Relaxed structures: Fm-3m Cu(100) on Pnma CaTiO3(010)

9 cells of Cu(100) on 2 of CaTiO3(010), with [01-1] along [101]; the film is strained by +1.7% and +0.2% in the plane and −1.2% along its normal. The learned potential PET-MAD placed the film on the substrate, for up to three pairs of terminations. DFT then relaxed up to 6 Å on each side of the interface, with the rest of the substrate held and the rest of the film rigid, and the same atoms of each slab alone.

The interface (Ca20Cu63O60Ti20), relaxed in r2SCAN+rVV10:
163
Lattice="5.3625 5.4441 0 -5.3625 5.4441 0 0 0 43.2" pbc="T T F"
O -2.336 2.587 6.741
O -0.342 5.307 6.74
O 5.021 5.307 6.74
O -2.336 8.031 6.741
Ca -2.589 5.703 6.95
Ca 2.774 5.703 6.95
Ca -0.086 2.984 6.95
Ca -0.086 8.428 6.95
O 1.096 1.595 8.357
O -3.775 4.319 8.356
O 1.587 4.319 8.356
O 1.096 7.04 8.357
Ti 0.003 0.055 8.592
Ti -2.681 2.776 8.591
Ti 2.682 2.776 8.591
Ti 0.003 5.499 8.592
O -1.092 3.814 8.904
O -1.587 6.536 8.905
O 3.775 6.536 8.905
O -1.092 9.259 8.904
Ca -0.026 2.506 10.577
O 2.286 2.821 10.552
Ca -2.654 5.226 10.578
Ca 2.708 5.226 10.578
O -4.966 5.543 10.552
O 0.396 5.543 10.552
Ca -0.026 7.95 10.577
O 2.286 8.265 10.552
O -1.122 3.865 12.135
O -1.559 6.587 12.135
O 3.803 6.587 12.135
O -1.122 9.309 12.135
Ti 0 0 12.439
Ti -2.681 2.722 12.439
Ti 2.681 2.722 12.439
Ti 0 5.444 12.439
O 1.122 1.579 12.743
O -3.803 4.302 12.743
O 1.559 4.302 12.743
O 1.122 7.024 12.743
O -2.273 2.623 14.344
Ca 0.044 2.947 14.344
O -0.408 5.345 14.344
O 4.954 5.345 14.344
Ca -2.725 5.669 14.344
Ca 2.637 5.669 14.344
O -2.273 8.067 14.344
Ca 0.044 8.391 14.344
O 1.122 1.579 15.944
O -3.803 4.302 15.944
O 1.559 4.302 15.944
O 1.122 7.024 15.944
Ti 0 0 16.249
Ti -2.681 2.722 16.249
Ti 2.681 2.722 16.249
Ti 0 5.444 16.249
O -1.122 3.865 16.553
O -1.559 6.587 16.553
O 3.803 6.587 16.553
O -1.122 9.309 16.553
Ca -0.044 2.497 18.154
O 2.273 2.821 18.154
Ca -2.637 5.219 18.154
Ca 2.725 5.219 18.154
O -4.954 5.543 18.154
O 0.408 5.543 18.154
Ca -0.044 7.941 18.154
O 2.273 8.265 18.154
O -1.128 3.872 19.706
O 3.816 6.587 19.719
O -1.55 6.59 19.752
O -1.124 9.309 19.754
Ti -2.669 2.723 20.041
Ti -0.003 5.437 20.043
Ti -5.353 5.451 20.033
Ti -2.676 8.169 20.049
O 1.133 1.573 20.371
O -3.801 4.296 20.361
O 1.559 4.286 20.375
O 1.13 7.007 20.368
O -2.197 2.611 21.919
O -0.456 5.267 21.948
O 4.943 5.368 21.934
Ca 0.104 2.932 22.024
Ca -2.744 5.682 21.998
Ca 2.635 5.674 21.974
O -2.251 8.049 21.982
Ca 0.065 8.415 21.973
O -3.831 4.208 23.447
O 1.177 6.931 23.399
O 1.197 1.482 23.616
O 1.539 4.213 23.574
Ti -0.059 0.108 23.775
Ti -2.641 2.828 23.754
Ti 2.764 2.831 23.846
Ti 0.019 5.556 23.754
O 3.744 6.529 24.078
O -1.069 9.315 24.126
O -1.115 3.779 24.186
O -1.46 6.571 24.17
Cu -0.594 2.889 25.992
Cu 3.021 6.395 25.98
Cu -2.505 4.567 26.124
Cu 1.207 4.62 26.134
Cu -4.221 6.414 26.136
Cu -0.747 6.456 26.134
Cu -0.656 9.841 26.101
Cu 1.187 8.13 26.155
Cu -2.513 8.199 26.435
Cu -0.648 0.937 27.79
Cu -2.377 2.738 27.815
Cu -4.246 4.55 27.832
Cu -0.659 4.606 27.837
Cu 1.166 6.379 27.818
Cu 1.025 2.779 27.897
Cu 2.958 4.638 27.899
Cu -2.465 6.332 27.937
Cu -0.618 8.17 27.946
Cu -0.67 2.757 29.637
Cu -2.445 4.547 29.628
Cu 1.136 4.585 29.631
Cu -4.252 6.377 29.634
Cu -0.634 6.37 29.641
Cu 2.939 6.397 29.628
Cu -2.464 8.204 29.616
Cu 1.173 8.189 29.625
Cu -0.632 10.021 29.634
Cu -0.649 0.939 31.404
Cu -2.437 2.753 31.404
Cu 1.138 2.753 31.404
Cu -4.224 4.568 31.404
Cu -0.649 4.568 31.404
Cu 2.926 4.568 31.404
Cu -2.437 6.383 31.404
Cu 1.138 6.383 31.404
Cu -0.649 8.198 31.404
Cu -0.65 2.754 33.134
Cu -2.438 4.569 33.134
Cu 1.137 4.569 33.134
Cu -4.225 6.384 33.134
Cu -0.65 6.384 33.134
Cu 2.925 6.384 33.134
Cu -2.438 8.198 33.134
Cu 1.137 8.198 33.134
Cu -0.65 10.013 33.134
Cu -0.652 0.937 34.891
Cu -2.44 2.752 34.891
Cu 1.135 2.752 34.891
Cu -4.227 4.567 34.891
Cu -0.652 4.567 34.891
Cu 2.923 4.567 34.891
Cu -2.44 6.382 34.891
Cu 1.135 6.382 34.891
Cu -0.652 8.196 34.891
Cu -0.653 2.752 36.586
Cu -2.44 4.566 36.586
Cu 1.135 4.566 36.586
Cu -4.228 6.381 36.586
Cu -0.653 6.381 36.586
Cu 2.922 6.381 36.586
Cu -2.44 8.196 36.586
Cu 1.135 8.196 36.586
Cu -0.653 10.01 36.586

The strained slab of Fm-3m Cu(100) alone (Cu63), relaxed in r2SCAN+rVV10:
63
Lattice="5.3625 5.4441 0 -5.3625 5.4441 0 0 0 24" pbc="T T F"
Cu -0.608 2.747 6.756
Cu -2.396 4.562 6.756
Cu 1.18 4.562 6.756
Cu -4.183 6.377 6.756
Cu -0.608 6.376 6.756
Cu 2.968 6.376 6.756
Cu -2.395 8.192 6.756
Cu 1.18 8.191 6.756
Cu -0.607 10.006 6.756
Cu -0.607 0.933 8.462
Cu -2.395 2.747 8.461
Cu 1.18 2.748 8.462
Cu -4.182 4.562 8.462
Cu -0.608 4.562 8.462
Cu 2.968 4.562 8.462
Cu -2.395 6.377 8.461
Cu 1.18 6.377 8.461
Cu -0.607 8.191 8.462
Cu -0.607 2.747 10.225
Cu -2.395 4.562 10.225
Cu 1.18 4.562 10.225
Cu -4.182 6.377 10.225
Cu -0.607 6.377 10.225
Cu 2.967 6.377 10.225
Cu -2.395 8.192 10.225
Cu 1.18 8.191 10.225
Cu -0.607 10.006 10.225
Cu -0.607 0.933 12.001
Cu -2.394 2.747 12.001
Cu 1.18 2.748 12.001
Cu -4.182 4.562 12.001
Cu -0.607 4.562 12.001
Cu 2.968 4.562 12.001
Cu -2.395 6.377 12.001
Cu 1.18 6.377 12.001
Cu -0.607 8.192 12.001
Cu -0.608 2.748 13.731
Cu -2.395 4.563 13.731
Cu 1.18 4.563 13.731
Cu -4.183 6.378 13.731
Cu -0.608 6.378 13.731
Cu 2.967 6.378 13.731
Cu -2.395 8.192 13.731
Cu 1.18 8.193 13.731
Cu -0.608 10.007 13.731
Cu -0.61 0.931 15.489
Cu -2.397 2.746 15.489
Cu 1.178 2.746 15.489
Cu -4.185 4.561 15.489
Cu -0.61 4.561 15.489
Cu 2.965 4.561 15.489
Cu -2.397 6.376 15.489
Cu 1.178 6.376 15.489
Cu -0.61 8.19 15.489
Cu -0.61 2.746 17.184
Cu -2.398 4.56 17.184
Cu 1.177 4.56 17.184
Cu -4.185 6.375 17.184
Cu -0.61 6.375 17.184
Cu 2.965 6.375 17.184
Cu -2.398 8.19 17.184
Cu 1.177 8.19 17.184
Cu -0.61 10.004 17.184

The interface (Ca20Cu63O60Ti20), relaxed in r2SCAN+rVV10:
163
Lattice="5.3625 5.4441 0 -5.3625 5.4441 0 0 0 43.2" pbc="T T F"
O -1.165 3.883 6.603
O -1.513 6.605 6.606
O 3.849 6.605 6.606
O -1.165 9.327 6.603
Ti -2.58 2.813 6.962
Ti -0.1 5.534 6.961
Ti 5.262 5.534 6.961
Ti -2.58 8.257 6.962
O 1.205 1.425 7.127
O -3.884 4.148 7.129
O 1.479 4.148 7.129
O 1.205 6.869 7.127
Ca 0.092 2.899 8.631
Ca -2.771 5.622 8.63
Ca 2.592 5.622 8.63
Ca 0.092 8.343 8.631
O -2.247 2.633 8.767
O -0.431 5.353 8.767
O 4.931 5.353 8.767
O -2.247 8.077 8.767
O 1.131 1.59 10.343
O -3.81 4.312 10.344
O 1.552 4.312 10.344
O 1.131 7.034 10.343
Ti 0.013 5.375 10.684
Ti -2.694 8.098 10.682
Ti 2.668 8.098 10.682
Ti 0.013 10.819 10.684
O -1.13 3.894 10.986
O -1.549 6.616 10.986
O 3.813 6.616 10.986
O -1.13 9.338 10.986
Ca -0.044 2.497 12.553
O 2.273 2.821 12.553
Ca -2.637 5.219 12.553
Ca 2.725 5.219 12.553
O -4.954 5.543 12.553
O 0.408 5.543 12.553
Ca -0.044 7.941 12.553
O 2.273 8.265 12.553
O -1.122 3.865 14.154
O -1.559 6.587 14.154
O 3.803 6.587 14.154
O -1.122 9.309 14.154
Ti 0 0 14.458
Ti -2.681 2.722 14.458
Ti 2.681 2.722 14.458
Ti 0 5.444 14.458
O 1.122 1.579 14.762
O -3.803 4.302 14.762
O 1.559 4.302 14.762
O 1.122 7.024 14.762
O -2.273 2.623 16.363
Ca 0.044 2.947 16.363
O -0.408 5.345 16.363
O 4.954 5.345 16.363
Ca -2.725 5.669 16.363
Ca 2.637 5.669 16.363
O -2.273 8.067 16.363
Ca 0.044 8.391 16.363
O 1.122 1.579 17.964
O -3.803 4.302 17.964
O 1.559 4.302 17.964
O 1.122 7.024 17.964
Ti 0 0 18.268
Ti -2.681 2.722 18.268
Ti 2.681 2.722 18.268
Ti 0 5.444 18.268
O -1.122 3.865 18.572
O -1.559 6.587 18.572
O 3.803 6.587 18.572
O -1.122 9.309 18.572
Ca -0.039 2.508 20.149
Ca -2.666 5.23 20.13
Ca -0.023 7.94 20.126
O 2.266 2.817 20.174
Ca 2.736 5.218 20.155
O 0.4 5.508 20.158
O -4.972 5.568 20.172
O 2.312 8.274 20.158
O -1.577 6.558 21.772
O -1.115 9.286 21.759
O -1.097 3.842 21.869
O 3.805 6.57 21.852
Ti 0.021 0.025 22.126
Ti -2.682 2.749 22.092
Ti 2.686 2.756 22.109
Ti 0.008 5.484 22.078
O 1.126 7.024 22.218
O -3.773 4.321 22.292
O 1.108 1.588 22.424
O 1.561 4.298 22.378
Ca 0.008 8.312 23.7
Ca -0.079 3.009 23.838
Ca 2.744 5.641 23.8
Ca -2.63 5.688 23.779
O -2.497 2.616 24.005
O 5.045 5.197 23.991
O -0.293 5.513 23.992
O -2.249 8.06 23.973
Cu 0.04 6.162 25.948
Cu -1.955 8.149 25.979
Cu 2.024 8.156 25.957
Cu 0.028 10.17 25.981
Cu -1.737 4.515 26.43
Cu 1.82 4.526 26.429
Cu -3.555 6.343 26.456
Cu 3.639 6.368 26.468
Cu 0.072 2.704 26.585
Cu 0.04 8.154 27.582
Cu -3.625 4.439 27.932
Cu 3.706 4.451 27.948
Cu -1.654 6.415 27.944
Cu 1.735 6.426 27.93
Cu 0.044 0.836 28.108
Cu -1.809 2.723 28.087
Cu 1.925 2.717 28.087
Cu 0.042 4.59 28.083
Cu 1.861 4.551 29.749
Cu 0.053 2.717 29.764
Cu -1.772 4.548 29.752
Cu -3.497 6.321 29.751
Cu 3.585 6.327 29.75
Cu 0.048 6.378 29.762
Cu -1.679 8.157 29.758
Cu 1.778 8.157 29.755
Cu 0.048 9.933 29.766
Cu 0.047 0.899 31.535
Cu -1.74 2.714 31.535
Cu 1.835 2.714 31.535
Cu -3.528 4.529 31.535
Cu 0.047 4.529 31.535
Cu 3.622 4.529 31.535
Cu -1.74 6.343 31.535
Cu 1.835 6.343 31.535
Cu 0.047 8.158 31.535
Cu 0.047 2.715 33.265
Cu -1.741 4.53 33.265
Cu 1.834 4.53 33.265
Cu -3.528 6.344 33.265
Cu 0.047 6.344 33.265
Cu 3.622 6.344 33.265
Cu -1.741 8.159 33.265
Cu 1.834 8.159 33.265
Cu 0.047 9.974 33.265
Cu 0.045 0.898 35.022
Cu -1.743 2.713 35.022
Cu 1.832 2.713 35.022
Cu -3.53 4.527 35.022
Cu 0.045 4.527 35.022
Cu 3.62 4.527 35.022
Cu -1.743 6.342 35.022
Cu 1.832 6.342 35.022
Cu 0.045 8.157 35.022
Cu 0.044 2.712 36.717
Cu -1.743 4.527 36.717
Cu 1.832 4.527 36.717
Cu -3.531 6.341 36.717
Cu 0.044 6.341 36.717
Cu 3.619 6.341 36.717
Cu -1.743 8.156 36.717
Cu 1.832 8.156 36.717
Cu 0.044 9.971 36.717
